Relaxed structures from a DFT study of the reaction SiH3* → SiH3(g) (desorption of a radical) at a surface C atom at a step's edge on otherwise H-covered 4H-SiC(0001) with bilayer steps

They can include metastable forms and reference structures, such as a clean host or a free molecule. Learned potentials proposed many of the starting structures, and made any amorphous part.

A slab (C80H66Si81), relaxed in r2SCAN+rVV10 with the first 96 atoms held:
227
Lattice="12.2996 0 0 0 21.3035 0 0 0 22.5" pbc="T T F"
H 0 1.775 6
H 3.075 1.775 6
H 6.15 1.775 6
H 9.225 1.775 6
H 1.537 4.438 6
H 4.612 4.438 6
H 7.687 4.438 6
H 10.762 4.438 6
H 0 7.101 6
H 3.075 7.101 6
H 6.15 7.101 6
H 9.225 7.101 6
H 1.537 9.764 6
H 4.612 9.764 6
H 7.687 9.764 6
H 10.762 9.764 6
H 0 12.427 6
H 3.075 12.427 6
H 6.15 12.427 6
H 9.225 12.427 6
H 1.537 15.09 6
H 4.612 15.09 6
H 7.687 15.09 6
H 10.762 15.09 6
H 0 17.753 6
H 3.075 17.753 6
H 6.15 17.753 6
H 9.225 17.753 6
H 1.537 20.416 6
H 4.612 20.416 6
H 7.687 20.416 6
H 10.762 20.416 6
C 0 1.775 7.08
C 3.075 1.775 7.08
C 6.15 1.775 7.08
C 9.225 1.775 7.08
C 1.537 4.438 7.08
C 4.612 4.438 7.08
C 7.687 4.438 7.08
C 10.762 4.438 7.08
C 0 7.101 7.08
C 3.075 7.101 7.08
C 6.15 7.101 7.08
C 9.225 7.101 7.08
C 1.537 9.764 7.08
C 4.612 9.764 7.08
C 7.687 9.764 7.08
C 10.762 9.764 7.08
C 0 12.427 7.08
C 3.075 12.427 7.08
C 6.15 12.427 7.08
C 9.225 12.427 7.08
C 1.537 15.09 7.08
C 4.612 15.09 7.08
C 7.687 15.09 7.08
C 10.762 15.09 7.08
C 0 17.753 7.08
C 3.075 17.753 7.08
C 6.15 17.753 7.08
C 9.225 17.753 7.08
C 1.537 20.416 7.08
C 4.612 20.416 7.08
C 7.687 20.416 7.08
C 10.762 20.416 7.08
Si 0 0 7.707
Si 3.075 0 7.707
Si 6.15 0 7.707
Si 9.225 0 7.707
Si 1.537 2.663 7.707
Si 4.612 2.663 7.707
Si 7.687 2.663 7.707
Si 10.762 2.663 7.707
Si 0 5.326 7.707
Si 3.075 5.326 7.707
Si 6.15 5.326 7.707
Si 9.225 5.326 7.707
Si 1.537 7.989 7.707
Si 4.612 7.989 7.707
Si 7.687 7.989 7.707
Si 10.762 7.989 7.707
Si 0 10.652 7.707
Si 3.075 10.652 7.707
Si 6.15 10.652 7.707
Si 9.225 10.652 7.707
Si 1.537 13.315 7.707
Si 4.612 13.315 7.707
Si 7.687 13.315 7.707
Si 10.762 13.315 7.707
Si 0 15.978 7.707
Si 3.075 15.978 7.707
Si 6.15 15.978 7.707
Si 9.225 15.978 7.707
Si 1.537 18.641 7.707
Si 4.612 18.641 7.707
Si 7.687 18.641 7.707
Si 10.762 18.641 7.707
C 0 0.005 9.546
C 3.075 0.004 9.546
C 6.15 0.004 9.546
C 9.225 0.005 9.546
C 1.538 2.648 9.578
C 4.612 2.646 9.578
C 7.687 2.647 9.578
C 10.762 2.648 9.578
C 0 5.295 9.601
C 3.077 5.295 9.597
C 6.148 5.295 9.597
C 9.225 5.295 9.601
C 1.538 7.967 9.601
C 4.612 7.991 9.626
C 7.687 7.967 9.601
C 10.762 7.967 9.603
C 0.001 10.643 9.609
C 3.076 10.648 9.621
C 6.149 10.648 9.621
C 9.224 10.643 9.609
C 1.531 13.325 9.586
C 4.612 13.325 9.586
C 7.693 13.325 9.586
C 10.762 13.32 9.596
C -0.001 15.996 9.6
C 3.075 15.995 9.6
C 6.15 15.995 9.6
C 9.226 15.996 9.6
C 1.537 18.676 9.649
C 4.612 18.676 9.649
C 7.688 18.676 9.649
C 10.762 18.677 9.649
Si 0 1.755 10.172
Si 3.075 1.754 10.171
Si 6.15 1.754 10.171
Si 9.225 1.754 10.172
Si 1.538 4.398 10.228
Si 4.612 4.397 10.227
Si 7.687 4.399 10.228
Si 10.762 4.398 10.23
Si 0 7.064 10.233
Si 3.077 7.065 10.229
Si 6.148 7.065 10.229
Si 9.224 7.064 10.233
Si 1.538 9.743 10.244
Si 7.687 9.743 10.244
Si 10.762 9.743 10.243
Si 0.001 12.429 10.205
Si 3.069 12.441 10.192
Si 6.156 12.441 10.192
Si 9.224 12.429 10.205
Si 1.536 15.101 10.212
Si 4.612 15.1 10.213
Si 7.689 15.101 10.212
Si 10.762 15.1 10.214
Si 0 17.771 10.245
Si 3.075 17.771 10.245
Si 6.15 17.771 10.245
Si 9.225 17.772 10.245
Si 4.612 9.78 10.311
Si 1.537 20.495 10.256
Si 4.612 20.494 10.256
Si 7.688 20.494 10.256
Si 10.762 20.495 10.256
H 0.008 12.463 11.697
H 3.05 12.51 11.67
H 6.174 12.51 11.671
H 9.217 12.463 11.697
H 1.536 15.087 11.702
H 4.612 15.086 11.703
H 7.689 15.087 11.702
H 10.762 15.093 11.705
H 0 17.736 11.736
H 3.075 17.736 11.736
H 6.15 17.736 11.736
H 9.225 17.737 11.736
C 0 1.583 12.047
C 3.075 1.582 12.047
C 6.15 1.582 12.047
C 9.225 1.583 12.047
C 1.536 4.285 12.115
C 4.612 4.283 12.114
C 7.688 4.285 12.114
C 10.762 4.289 12.117
C 0 6.986 12.121
C 3.074 6.968 12.108
C 6.151 6.968 12.108
C 9.225 6.986 12.12
C 1.541 9.62 12.116
C 7.684 9.62 12.116
C 10.762 9.632 12.118
C 4.612 9.678 12.242
Si 1.537 0.514 12.346
Si 4.612 0.514 12.346
Si 7.688 0.514 12.346
Si 10.762 0.514 12.346
H 1.554 10.631 12.547
H 7.671 10.631 12.547
H 10.762 10.645 12.545
Si -0.001 3.357 12.718
Si 3.074 3.356 12.718
Si 6.151 3.356 12.718
Si 9.226 3.357 12.718
Si 1.535 6.073 12.731
Si 4.612 6.07 12.728
Si 7.69 6.073 12.731
Si 10.762 6.08 12.734
Si -0.001 8.763 12.749
Si 9.226 8.763 12.749
Si 3.06 8.724 12.755
Si 6.165 8.724 12.755
Si 4.614 11.042 13.579
H 3.413 11.906 13.559
H 5.821 11.897 13.563
H 1.537 21.196 13.697
H 4.612 21.196 13.697
H 7.688 21.196 13.697
H 10.762 21.196 13.697
H 0.001 3.347 14.208
H 3.074 3.347 14.208
H 6.151 3.347 14.208
H 9.224 3.347 14.208
H 1.541 6.085 14.222
H 4.612 6.092 14.219
H 7.684 6.085 14.222
H 10.762 6.088 14.225
H 2.999 8.674 14.243
H 6.226 8.675 14.243
H 0 8.77 14.239
H 9.225 8.769 14.239
H 4.609 10.351 14.89
